Relaxed surfaces of CsInS2 (C2/c)

Miller indices refer to the conventional cell with roughly a = 11.2 Å, b = 11.1 Å, c = 16.2 Å, beta = 100.0°. A slab's termination, or an adsorbate's site, needn't be the most stable one. Unless it was free, the lattice is the bulk crystal's, which may come from another functional.

A (001) slab (8 Cs, 8 In and 16 S atoms), relaxed in r2SCAN+rVV10:
32
Lattice="7.899 0 0 -0.0002 7.899 0 0 0 30.2241" pbc="T T F"
S 1.98 2.961 8.156
S 1.979 6.91 8.197
Cs 5.925 2.961 8.855
Cs 5.926 6.91 8.9
In 1.978 1.004 9.643
In 1.978 4.918 9.642
S 4.017 0.928 11.067
S 7.837 0.928 11.065
S 4.017 4.994 11.067
S 7.836 4.993 11.065
In 0.014 2.961 12.454
In 3.939 2.961 12.455
Cs 1.975 6.91 13.351
Cs 5.929 6.91 13.385
S 5.926 2.961 13.941
S 1.977 2.961 13.961
S 0.002 6.908 16.283
S 3.951 6.908 16.263
Cs 7.898 2.96 16.839
Cs 3.953 2.96 16.873
In 1.989 6.909 17.77
In 5.914 6.909 17.77
S 1.911 1.043 19.157
S 5.991 1.042 19.159
S 1.911 4.876 19.157
S 5.991 4.877 19.159
In 3.95 0.967 20.581
In 3.95 4.952 20.582
Cs 0.002 2.959 21.324
Cs 0.003 6.909 21.369
S 3.949 2.96 22.027
S 3.948 6.909 22.068

A (110) slab (16 Cs, 16 In and 32 S atoms), relaxed in r2SCAN+rVV10:
64
Lattice="7.899 0 0 1.9707 16.2686 0 0 0 33.3532" pbc="T T F"
S 4.802 10.99 8.327
S 9.015 10.993 8.325
In 6.909 9.946 8.701
Cs 2.956 8.242 9.828
S 6.911 7.84 9.898
In 4.908 12.035 10.564
In 8.91 12.042 10.56
S 6.904 13.47 10.935
S 2.963 13.497 10.977
Cs 2.969 0.003 11.338
Cs 6.904 4.765 11.433
S 2.963 5.174 11.475
Cs 8.872 16.16 11.463
In 6.909 8.996 12.133
S 4.848 10.321 12.34
S 8.968 10.327 12.338
S 0.935 2.161 13.147
S 4.987 2.164 13.153
In 2.96 3.656 13.3
S 6.912 7.253 13.87
Cs 2.957 7.754 13.855
Cs 6.908 12.381 14.548
Cs 2.957 12.364 14.574
S 4.931 15.315 14.826
S 8.881 15.337 14.887
In 1.003 0.569 15.033
In 4.918 0.569 15.037
Cs 6.911 4.165 15.481
S 2.958 4.739 15.554
In 6.909 8.46 16.048
S 4.87 9.845 16.115
S 8.947 9.846 16.117
S 0.922 1.638 17.236
S 4.999 1.639 17.238
In 2.96 3.025 17.305
S 6.911 6.746 17.799
Cs 2.958 7.32 17.872
In 4.951 10.916 18.316
In 8.866 10.916 18.32
S 2.959 12.416 18.466
S 6.908 12.438 18.528
Cs 4.932 15.372 18.805
Cs 8.883 15.389 18.78
Cs 6.912 3.73 19.498
S 2.957 4.231 19.483
In 6.909 7.828 20.054
S 4.882 9.321 20.2
S 8.934 9.323 20.206
S 0.901 1.157 21.015
S 5.021 1.163 21.013
In 2.96 2.488 21.22
S 6.906 6.31 21.878
Cs 2.965 6.72 21.92
Cs 2.967 11.593 21.89
Cs 6.9 11.482 22.015
S 4.935 14.283 22.418
S 8.876 14.256 22.376
In 2.93 15.711 22.793
In 6.932 15.718 22.789
Cs 6.913 3.243 23.525
S 2.958 3.644 23.455
In 2.96 1.539 24.652
S 0.854 0.491 25.028
S 5.067 0.494 25.027

A (023) slab (24 Cs, 24 In and 48 S atoms), relaxed in r2SCAN+rVV10:
96
Lattice="11.171 0 0 -2.7985 23.2714 0 0 0 29.5365" pbc="T T F"
Cs 7.247 1.704 8.45
S 3.256 17.385 8.407
S 3.524 21.686 8.39
In 2.503 19.586 8.875
S 7.835 4.861 9.345
Cs 6.583 12.353 9.331
S 7.633 9.101 9.388
In 8.672 7.019 9.88
S 0.553 19.679 10.322
Cs 0.991 23.117 10.338
S 6.004 15.408 10.429
In 4.792 17.531 10.389
S 6.287 19.455 10.381
In 5.033 21.559 10.473
S 9.284 0.187 10.616
Cs 0.358 16.196 10.604
S 5.111 2.777 11.29
S -0.556 6.988 11.31
In 6.323 4.907 11.375
S 4.856 6.845 11.354
Cs -1.03 10.485 11.378
In 6.129 8.939 11.481
Cs 10.73 3.302 11.584
S 4.663 10.823 11.616
Cs -2.244 21.161 11.934
S 8.981 13.568 12.117
In 7.544 15.59 12.345
S 8.902 17.642 12.312
S 3.29 17.472 12.381
In 1.991 19.552 12.402
S 3.437 21.551 12.446
Cs 3.374 13.932 12.687
Cs 2.222 8.52 12.92
S 2.152 0.895 13.114
In 3.589 2.917 13.267
S 7.842 4.801 13.335
S 2.222 4.968 13.256
In 9.161 6.865 13.375
S 7.745 8.891 13.436
Cs 7.843 1.234 13.596
Cs 6.136 19.157 13.968
S 0.546 11.534 14.174
In -0.88 13.599 14.243
S 0.638 15.536 14.241
S 6.073 15.518 14.321
In -0.856 17.502 14.317
S 0.511 19.583 14.369
Cs 6.15 11.861 14.58
Cs 5.01 6.53 14.956
In 0.845 0.889 15.219
S 5.087 2.873 15.215
S 7.85 22.079 15.167
S 10.521 2.855 15.296
In 0.868 4.792 15.293
S -0.557 6.856 15.363
Cs 2.225 22.505 15.568
Cs 3.317 17.157 15.941
S 3.415 9.5 16.1
In 1.998 11.526 16.161
S 3.318 13.59 16.202
S 8.937 13.423 16.28
In 7.57 15.474 16.269
S 9.008 17.495 16.423
Cs 8.938 9.871 16.616
Cs 7.785 4.459 16.85
S 4.924 20.112 17.09
In 6.37 22.11 17.135
S 2.257 0.748 17.224
S 7.87 0.918 17.156
In 3.616 2.801 17.192
S 2.179 4.823 17.419
Cs -0.566 20.501 17.602
S 6.496 7.568 17.921
Cs 0.429 15.089 17.953
In 5.03 9.452 18.056
Cs 1.018 7.906 18.159
S 0.544 11.403 18.227
S 6.303 11.546 18.183
In 4.837 13.484 18.161
S 6.049 15.614 18.247
Cs 10.801 2.195 18.933
S 1.875 18.204 18.921
In 6.367 0.86 19.148
S 5.155 2.983 19.108
In 3.328 20.104 19.064
Cs 7.37 18.545 19.198
S 7.808 21.983 19.214
S 2.074 22.207 19.156
In 2.487 11.372 19.657
S 3.527 9.29 20.149
Cs 4.577 6.038 20.206
S 3.325 13.53 20.192
In 5.858 22.076 20.661
S 7.903 1.006 21.129
Cs 3.912 16.686 21.087
S 4.837 19.976 21.146

A (11-1) slab (16 Cs, 16 In and 32 S atoms), relaxed in r2SCAN+rVV10 with the first 26 atoms held:
64
Lattice="7.899 0 0 1.9706 17.2026 0 0 0 31.2118" pbc="T T F"
In 2.964 9.162 12.474
In 6.905 14.841 12.493
S 0.92 7.902 13.022
S 5.005 7.897 13.024
Cs 0.984 1.772 13.094
Cs 4.94 1.778 13.093
S 2.965 11.239 13.831
Cs 6.91 10.715 14.025
Cs 2.96 14.654 14.675
S 6.905 14.13 14.868
Cs 2.958 6.389 15.607
Cs 6.915 6.394 15.605
S 2.894 0.269 15.675
S 6.979 0.264 15.678
In 2.964 10.528 16.207
In 6.905 16.207 16.225
S 0.985 3.656 16.605
S 4.938 3.679 16.593
S 5.004 9.207 16.606
S 8.819 9.212 16.605
In 2.974 2.265 17.117
In 6.899 2.261 17.118
S 2.968 12.623 17.526
Cs 6.909 12.079 17.724
Cs 2.96 16.012 18.391
S 6.901 15.468 18.589
S 9.019 14.92 8.239
S 4.814 14.951 8.225
Cs 6.894 3.621 8.307
In 6.908 14.184 9.035
S 0.86 6.461 9.205
S 5.061 6.464 9.208
In 2.959 7.569 9.322
S 4.965 1.136 9.487
S 0.991 1.183 9.501
In 4.925 16.939 9.719
In 8.923 16.896 9.75
S 2.962 9.852 10.065
Cs 6.912 9.352 10.154
Cs 2.977 13.29 10.756
S 6.898 12.772 11.042
In 0.982 5.859 11.639
In 4.94 5.856 11.641
S 6.912 4.483 12.142
S 4.855 16.115 12.08
S 8.977 16.088 12.106
S 2.96 4.547 12.282
In 4.95 8.716 19.022
In 8.872 8.715 19.021
S 6.909 7.221 19.42
S 2.911 1.711 19.515
S 6.964 1.704 19.518
S 2.964 7.293 19.624
In 2.962 12.069 19.94
Cs 0.986 4.489 19.961
In 4.936 0.29 20.069
Cs 4.942 4.432 20.07
S 5.018 10.692 20.455
S 8.804 10.691 20.453
S 2.956 13.939 21.402
Cs 6.915 13.715 21.606
Cs 2.989 17.139 22.196
S 6.891 17.091 22.399
Cs 2.962 9.266 22.623

A (011) slab (24 Cs, 24 In and 48 S atoms), relaxed in r2SCAN+rVV10:
96
Lattice="11.171 0 0 2.787 19.636 0 0 0 31.4701" pbc="T T F"
S 1.888 7.355 8.141
Cs 4.457 19.599 8.705
S 2.224 3.176 8.995
In 2.958 5.447 9.025
S 3.536 16.377 9.309
Cs 4.411 9.102 9.695
S 3.422 12.24 10.143
In 11.608 7.617 10.215
S 10.079 9.431 10.177
In 2.511 14.425 10.197
S 4.938 5.681 10.412
Cs 8.685 12.393 10.396
S 10.389 5.491 10.576
In 0.708 3.628 10.964
Cs 12.107 18.118 10.958
S 6.529 18.505 11.149
S 10.721 1.483 11.363
Cs 5.091 2.18 11.405
In 5.04 16.658 11.382
S 11.694 14.634 11.559
S 6.326 14.586 11.747
Cs 7.71 7.409 11.757
S 2.083 7.932 12.17
In 4.853 12.67 12.165
S 6.164 10.606 12.41
In 3.528 5.965 12.482
S 7.789 4.009 12.742
Cs 11.741 11.028 12.692
S 2.229 3.922 12.906
Cs 8.965 16.555 13.017
In 9.182 2.053 13.243
S 3.4 16.952 13.279
S 7.806 0.003 13.584
In 13.154 14.958 13.633
Cs 2.221 0.509 13.829
S 8.975 13.042 13.886
Cs 10.541 5.926 14.125
S 3.354 12.977 14.093
S 5.001 6.358 14.422
In 7.619 11.034 14.395
In 6.41 4.33 14.75
S 8.986 9.015 14.707
Cs 3.381 9.5 15.043
S 4.896 2.407 15.115
S 10.656 2.416 15.191
Cs 6.226 14.91 15.353
S 11.668 15.416 15.525
In 6.396 0.521 15.557
In 10.349 13.331 15.913
S 7.864 18.072 15.945
Cs 13.306 18.578 16.117
S 6.089 11.436 16.279
Cs 2.193 4.352 16.427
S 11.849 11.445 16.355
In 10.335 9.522 16.72
S 7.759 4.837 16.764
S 11.744 7.494 17.048
In 9.126 2.818 17.075
Cs 6.204 7.926 17.345
S 2.22 0.875 17.377
S 7.77 0.81 17.584
Cs 3.353 13.343 17.641
In 6.378 18.53 17.837
S 8.939 13.849 17.886
In 7.563 11.799 18.227
S 4.961 16.536 18.191
Cs 10.567 16.933 18.453
S 3.345 9.93 18.564
S 8.956 9.843 18.728
Cs 5.004 2.824 18.778
In 2.046 7.887 18.988
S 10.581 3.246 19.06
In 0.721 1.182 19.305
S 3.491 5.92 19.3
Cs 9.035 6.443 19.713
S 13.206 18.902 19.723
S 7.838 18.853 19.911
Cs 11.654 11.672 20.065
S 6.024 12.369 20.107
In 3.321 16.83 20.088
S 13.003 14.983 20.321
In 4.866 10.224 20.506
Cs 7.425 15.37 20.512
S 6.356 8.361 20.894
Cs 8.06 1.459 21.074
S 11.807 8.171 21.058
S 2.152 1.612 21.327
S 6.666 4.421 21.293
In 5.137 6.234 21.255
In 5.85 19.063 21.273
Cs 1.163 4.75 21.775
S 4.825 17.111 22.161
In 2.616 8.404 22.445
S 3.35 10.676 22.475
Cs 3.904 13.889 22.765
S 3.686 6.496 23.329

A (111) slab (16 Cs, 16 In and 32 S atoms), relaxed in r2SCAN+rVV10:
64
Lattice="7.899 0 0 1.9709 18.9261 0 0 0 28.7491" pbc="T T F"
In 6.905 4.036 8.712
S 1.053 5.292 8.759
S 4.865 5.302 8.759
Cs 2.949 8.272 8.853
Cs 6.913 8.269 8.865
S 6.901 1.681 8.954
Cs 8.882 16.976 9.036
Cs 2.958 1.969 9.088
S 4.929 17.593 9.473
S 2.885 14.131 9.726
S 6.977 14.13 9.724
S 4.929 10.529 10.257
S 8.883 10.55 10.283
In 4.932 15.377 10.393
In 2.972 11.989 10.823
In 6.891 11.987 10.82
In 0.997 5.336 11.296
In 4.92 5.342 11.297
In 6.905 1.854 11.492
S 2.956 6.638 12.041
S 6.91 6.626 12.041
S 4.847 3.068 12.149
S 1.066 3.064 12.151
S 8.874 18.529 12.352
Cs 8.879 15.066 12.627
Cs 4.93 18.918 12.629
S 4.935 15.557 12.946
S 2.902 12.049 13.309
S 6.962 12.047 13.305
Cs 0.982 9.211 13.678
Cs 4.935 9.187 13.661
In 4.933 13.319 13.88
In 8.878 18.743 14.869
Cs 2.959 3.925 15.071
Cs 6.904 3.95 15.088
S 1.039 1.088 15.44
S 4.878 1.09 15.444
S 8.876 16.506 15.803
Cs 8.881 13.145 16.12
Cs 4.931 16.997 16.122
S 4.937 13.534 16.397
S 2.875 10.073 16.599
S 6.993 10.069 16.6
S 0.985 6.498 16.708
S 4.93 6.51 16.708
In 4.935 11.283 17.257
In 2.944 7.8 17.453
In 6.92 7.795 17.452
In 0.969 1.147 17.926
In 4.949 1.15 17.929
In 8.879 16.686 18.356
S 2.957 2.587 18.466
S 6.911 2.607 18.493
S 3.027 17.932 19.023
S 6.834 17.933 19.026
S 8.882 14.47 19.276
Cs 8.882 11.167 19.662
Cs 4.928 15.087 19.713
S 4.938 11.456 19.795
Cs 0.992 4.865 19.896
Cs 4.927 4.867 19.885
S 2.888 7.845 19.99
S 6.975 7.835 19.99
In 4.935 9.101 20.037

A (101) slab (24 Cs, 24 In and 48 S atoms), relaxed in r2SCAN+rVV10:
96
Lattice="11.1708 0 0 0 21.3451 0 0 0 30.2693" pbc="T T F"
Cs 8.676 8.482 8.494
Cs 8.08 19.154 8.494
S 7.741 5.233 8.715
S 9.015 15.905 8.715
S 7.536 1.021 9.055
S 9.22 11.694 9.055
In 6.687 3.214 9.394
In 10.069 13.887 9.394
Cs 5.172 6.783 10.545
Cs 0.413 17.456 10.545
S 4.738 3.304 10.806
In 9.249 5.253 10.813
S 10.71 7.146 10.79
S 0.847 13.976 10.806
In 7.507 15.925 10.813
S 6.046 17.818 10.79
S 10.52 3.155 10.894
S 6.236 13.828 10.894
In 9.031 1.244 11.086
In 7.726 11.916 11.086
S 6.543 9.767 11.23
S 10.213 20.44 11.23
Cs 0.962 10.342 11.437
Cs 4.624 21.015 11.437
Cs 1.978 4.965 12.326
Cs 3.607 15.638 12.326
S 7.627 5.387 12.753
S 9.129 16.059 12.753
S 1.949 1.451 12.923
In 6.188 3.382 12.883
S 3.637 12.123 12.923
In 10.569 14.054 12.883
S 7.509 1.322 13.042
S 9.248 11.994 13.042
S 3.598 8.054 13.247
In 5.011 10.098 13.18
S 1.987 18.726 13.247
In 0.574 20.77 13.18
Cs 9.24 8.472 13.652
Cs 7.516 19.145 13.652
Cs 10.377 3.15 14.513
Cs 6.379 13.822 14.513
S 4.7 3.599 14.826
S 0.885 14.272 14.826
In 3.333 1.514 14.953
In 2.252 12.187 14.953
S 0.746 10.245 15.135
S 6.503 10.245 15.135
S 4.84 20.918 15.135
S 10.254 20.918 15.135
In 2.252 8.304 15.316
In 3.333 18.976 15.316
S 0.885 6.219 15.443
S 4.7 16.891 15.443
Cs 6.379 6.668 15.757
Cs 10.377 17.34 15.757
Cs 7.516 1.346 16.618
Cs 9.24 12.018 16.618
S 1.987 1.764 17.022
S 3.598 12.437 17.022
In 5.011 10.392 17.089
In 0.574 21.065 17.089
S 9.248 8.496 17.227
S 7.509 19.168 17.227
S 3.637 8.367 17.346
S 1.949 19.04 17.346
In 10.569 6.436 17.386
In 6.188 17.109 17.386
S 9.129 4.431 17.516
S 7.627 15.104 17.516
Cs 3.607 4.852 17.943
Cs 1.978 15.525 17.943
Cs 0.962 10.148 18.833
Cs 4.624 20.821 18.833
S 10.213 0.05 19.039
S 6.543 10.723 19.039
In 7.726 8.574 19.184
In 9.031 19.246 19.184
S 6.236 6.662 19.375
S 10.52 17.335 19.375
S 6.046 2.672 19.479
In 7.507 4.565 19.457
S 0.847 6.514 19.463
S 10.71 13.344 19.479
In 9.249 15.237 19.457
S 4.738 17.186 19.463
Cs 0.413 3.034 19.725
Cs 5.172 13.707 19.725
In 10.069 6.603 20.875
In 6.687 17.276 20.875
S 9.22 8.797 21.214
S 7.536 19.469 21.214
S 9.015 4.585 21.554
S 7.741 15.257 21.554
Cs 8.08 1.336 21.775
Cs 8.676 12.008 21.775

A (021) slab (16 Cs, 16 In and 32 S atoms), relaxed in r2SCAN+rVV10:
64
Lattice="11.171 0 0 -2.7985 17.0875 0 0 0 28.4323" pbc="T T F"
S 0.837 3.823 8.128
Cs 5.441 9.005 8.788
S 7.606 11.748 9.412
In -0.231 2.206 9.451
S 3.85 6.307 9.572
S 0.613 0.012 10.017
In 2.275 4.586 10.022
Cs 6.003 0.324 10.177
Cs -1.099 13.996 10.388
S 4.526 14.347 10.727
S 8.965 2.591 10.808
S 3.594 2.645 10.94
In 8.682 10.211 10.88
In 6.096 12.676 11.285
S 7.803 8.045 11.369
Cs 6.375 4.864 11.493
Cs 2.257 8.352 11.688
In 2.069 0.959 11.807
S 0.774 5.294 11.956
S 4.837 10.667 12.076
S -0.539 10.821 12.146
In 10.416 3.522 12.638
S 0.574 16.093 12.666
Cs 6.212 16.616 12.773
Cs 2.196 12.97 12.976
S 7.738 13.458 13.047
In 6.292 9.013 13.152
S 6.211 1.741 13.48
S 0.598 1.695 13.645
S 5.02 7.124 14.05
In 9.128 11.677 14.019
Cs 3.455 3.996 14.231
Cs -0.668 7.615 14.201
S 8.938 4.486 14.383
In 2.032 17.021 14.413
S 2.189 9.915 14.787
S 7.747 9.869 14.953
In 7.666 2.598 15.28
S 3.422 15.24 15.385
Cs -2.208 15.727 15.456
Cs 4.947 12.082 15.66
In 3.542 8.088 15.794
S -0.585 12.605 15.766
S 3.326 0.789 16.286
S 9.121 0.943 16.356
S 2.013 6.316 16.476
In 0.718 10.651 16.625
Cs 0.53 3.259 16.744
Cs 7.583 6.746 16.94
S 6.155 3.565 17.063
In 5.063 16.022 17.147
S -0.807 8.965 17.492
In 5.276 1.399 17.553
S 4.993 9.019 17.624
S 6.634 14.351 17.705
Cs 1.087 14.701 18.044
Cs 7.955 11.286 18.255
In 0.512 7.025 18.41
S 2.174 11.598 18.415
S 10.108 5.304 18.861
In 3.018 9.404 18.981
S 3.553 16.949 19.021
Cs 8.517 2.605 19.644
S 1.95 7.787 20.304

A (10-2) slab (24 Cs, 24 In and 48 S atoms), relaxed in r2SCAN+rVV10:
96
Lattice="11.1708 0 0 0 25.3611 0 0 0 27.9489" pbc="T T F"
S 3.239 4.023 8.271
S 7.932 16.704 8.271
S 7.654 12.409 8.586
S 3.517 25.09 8.586
Cs 6.597 9.133 8.755
Cs 4.573 21.813 8.755
In 2.503 1.863 8.913
In 8.668 14.543 8.913
S 6.034 6.138 10.084
S 5.137 18.818 10.084
In 4.795 4.038 10.243
In 6.376 16.718 10.243
S 0.562 1.878 10.384
S 6.271 2.104 10.388
Cs 0.354 5.372 10.377
S 10.609 14.558 10.384
S 4.9 14.785 10.388
Cs 10.817 18.053 10.377
In 5.014 0.016 10.658
Cs 10.127 11.125 10.658
In 6.157 12.697 10.658
Cs 1.043 23.806 10.658
S 4.696 10.819 10.931
S 6.475 23.499 10.931
S 9.029 8.071 11.608
S 2.142 20.751 11.608
Cs 8.913 0.514 12.039
In 7.558 6.101 12.02
Cs 2.258 13.195 12.039
In 3.613 18.782 12.02
S 8.913 4.049 12.22
S 3.3 4.261 12.235
Cs 3.377 7.825 12.228
S 2.257 16.73 12.22
S 7.87 16.941 12.235
Cs 7.794 20.505 12.228
In 2.008 2.185 12.432
In 9.163 14.865 12.432
S 3.427 0.179 12.639
S 7.744 12.86 12.639
S 0.57 10.313 13.518
S 10.601 22.994 13.518
In 10.303 8.275 13.741
In 0.867 20.955 13.741
Cs 6.113 2.649 13.948
Cs 5.058 15.33 13.948
S 0.646 6.34 13.974
S 6.085 6.34 13.974
Cs 6.113 10.032 14.001
S 5.086 19.021 13.974
S 10.525 19.021 13.974
Cs 5.058 22.712 14.001
In 10.303 4.406 14.208
In 0.867 17.086 14.208
S 0.57 2.367 14.431
S 10.601 15.048 14.431
S 3.427 12.502 15.31
S 7.744 25.182 15.31
In 2.008 10.496 15.517
In 9.163 23.176 15.517
Cs 3.377 4.856 15.721
S 3.3 8.42 15.714
S 8.913 8.632 15.729
Cs 7.794 17.536 15.721
S 7.87 21.1 15.714
S 2.257 21.312 15.729
In 7.558 6.579 15.929
Cs 8.913 12.167 15.91
In 3.613 19.26 15.929
Cs 2.258 24.847 15.91
S 9.029 4.61 16.341
S 2.142 17.29 16.341
S 4.696 1.862 17.018
S 6.475 14.542 17.018
Cs 10.127 1.556 17.29
In 5.014 12.664 17.291
Cs 1.043 14.236 17.29
In 6.157 25.345 17.291
Cs 0.354 7.308 17.572
S 6.271 10.577 17.561
S 0.562 10.803 17.565
Cs 10.817 19.989 17.572
S 4.9 23.257 17.561
S 10.609 23.484 17.565
In 4.795 8.643 17.706
In 6.376 21.323 17.706
S 6.034 6.543 17.865
S 5.137 19.224 17.865
In 2.503 10.818 19.036
In 8.668 23.498 19.036
Cs 6.597 3.548 19.194
Cs 4.573 16.228 19.194
S 7.654 0.271 19.363
S 3.517 12.952 19.363
S 3.239 8.657 19.677
S 7.932 21.338 19.677

A (10-1) slab (24 Cs, 24 In and 48 S atoms), relaxed in r2SCAN+rVV10:
96
Lattice="11.1708 0 0 0 18.1955 0 0 0 31.4161" pbc="T T F"
S 9.269 4.399 8.113
S 7.487 13.497 8.113
In 8.217 6.19 9.237
In 8.54 15.287 9.237
Cs 6.699 2.456 9.397
Cs 10.057 11.554 9.397
S 8.996 8.421 9.537
S 7.76 17.519 9.537
Cs 3.137 8.139 9.681
Cs 2.449 17.237 9.681
S 1.121 2.08 9.885
S 4.464 11.177 9.885
In 10.713 3.824 10.12
In 6.043 12.922 10.12
S 6.199 5.818 10.557
S 10.557 14.916 10.557
S 0.773 5.887 10.795
S 4.812 14.985 10.795
In 10.463 7.712 11.445
In 6.293 16.81 11.445
Cs 3.471 3.8 11.804
Cs 2.115 12.897 11.804
S 4.99 0.642 11.972
S 9.042 3.318 11.994
S 0.595 9.74 11.972
S 7.714 12.415 11.994
Cs 10.541 0.129 12.106
Cs 6.215 9.227 12.106
In 7.624 5.239 12.582
In 9.132 14.337 12.582
S 3.44 7.149 13.088
S 2.145 16.247 13.088
S 8.975 7.157 13.331
S 7.782 16.255 13.331
In 2.061 9.04 13.865
In 3.524 18.138 13.865
Cs 0.661 5.066 14.276
Cs 4.924 14.164 14.276
S 2.188 1.92 14.486
S 6.171 4.581 14.455
S 3.397 11.018 14.486
S 10.585 13.679 14.455
Cs 7.743 1.373 14.636
Cs 9.014 10.471 14.636
In 4.811 6.576 15.056
In 0.775 15.674 15.056
S 0.548 8.409 15.708
S 6.316 8.409 15.708
S 5.037 17.507 15.708
S 10.44 17.507 15.708
In 0.775 1.145 16.36
In 4.811 10.243 16.36
Cs 9.014 6.348 16.78
Cs 7.743 15.445 16.78
S 3.397 5.801 16.93
S 2.188 14.899 16.93
S 10.585 3.14 16.961
S 6.171 12.238 16.961
Cs 4.924 2.655 17.141
Cs 0.661 11.753 17.141
In 2.061 7.779 17.551
In 3.524 16.877 17.551
S 7.782 0.564 18.085
S 8.975 9.661 18.085
S 2.145 0.572 18.329
S 3.44 9.67 18.329
In 9.132 2.482 18.834
In 7.624 11.579 18.834
Cs 6.215 7.592 19.311
Cs 10.541 16.689 19.311
S 7.714 4.403 19.422
S 0.595 7.079 19.444
S 9.042 13.501 19.422
S 4.99 16.177 19.444
Cs 2.115 3.921 19.612
Cs 3.471 13.019 19.612
In 6.293 0.009 19.971
In 10.463 9.107 19.971
S 4.812 1.834 20.621
S 0.773 10.932 20.621
S 10.557 1.903 20.859
S 6.199 11.001 20.859
In 6.043 3.897 21.296
In 10.713 12.994 21.296
S 4.464 5.641 21.531
S 1.121 14.739 21.531
Cs 3.137 8.68 21.735
Cs 2.449 17.778 21.735
S 8.996 8.398 21.879
S 7.76 17.495 21.879
Cs 10.057 5.265 22.019
Cs 6.699 14.363 22.019
In 8.54 1.531 22.179
In 8.217 10.629 22.179
S 7.487 3.322 23.303
S 9.269 12.42 23.303

A (110) slab (16 Cs, 16 In and 32 S atoms), relaxed in r2SCAN+rVV10:
64
Lattice="7.899 0 0 1.9707 16.2686 0 0 0 31.2148" pbc="T T F"
S 0.872 2.834 8.188
S 5.049 2.849 8.19
S 6.806 8.394 8.688
In 2.957 3.791 8.823
Cs 3.144 8.664 8.784
Cs 6.905 13.289 9.819
Cs 2.966 13.396 10.002
In 0.966 1.319 10.135
In 4.96 1.333 10.138
Cs 6.918 5.222 10.129
S 4.942 16.111 10.183
S 8.875 16.086 10.209
S 2.948 5.576 10.479
In 6.905 9.32 10.855
S 4.871 10.8 11.109
S 8.952 10.778 11.08
S 0.907 2.582 12.258
S 5.019 2.595 12.259
In 2.96 3.923 12.399
S 6.908 7.689 12.756
Cs 2.957 8.256 12.836
In 4.945 11.891 13.314
In 8.87 11.877 13.29
S 2.952 13.378 13.541
S 6.913 13.404 13.464
Cs 2.962 0.056 13.928
Cs 6.911 0.062 13.947
Cs 6.915 4.636 14.354
S 2.956 5.199 14.503
In 6.909 8.927 14.873
S 4.872 10.289 15.167
S 8.947 10.289 15.155
S 4.997 2.152 16.048
S 0.922 2.152 16.06
In 2.96 3.514 16.342
S 6.913 7.243 16.712
Cs 2.954 7.806 16.861
Cs 2.958 12.38 17.268
Cs 6.907 12.385 17.286
S 8.888 15.332 17.674
S 4.927 15.306 17.751
In 0.999 0.564 17.925
In 4.924 0.55 17.901
Cs 6.912 4.185 18.379
S 2.961 4.753 18.459
In 6.91 8.518 18.815
S 4.85 9.846 18.956
S 8.962 9.859 18.957
S 4.999 1.641 20.106
S 0.917 1.663 20.135
In 2.964 3.121 20.36
S 6.921 6.866 20.736
S 2.964 12.624 21.006
S 6.898 12.599 21.032
Cs 2.951 7.219 21.086
In 4.909 11.108 21.077
In 8.903 11.122 21.079
Cs 8.874 15.314 21.213
Cs 4.935 15.42 21.396
Cs 6.726 3.777 22.431
In 6.912 8.65 22.392
S 3.063 4.047 22.527
S 4.821 9.593 23.025
S 8.997 9.607 23.027
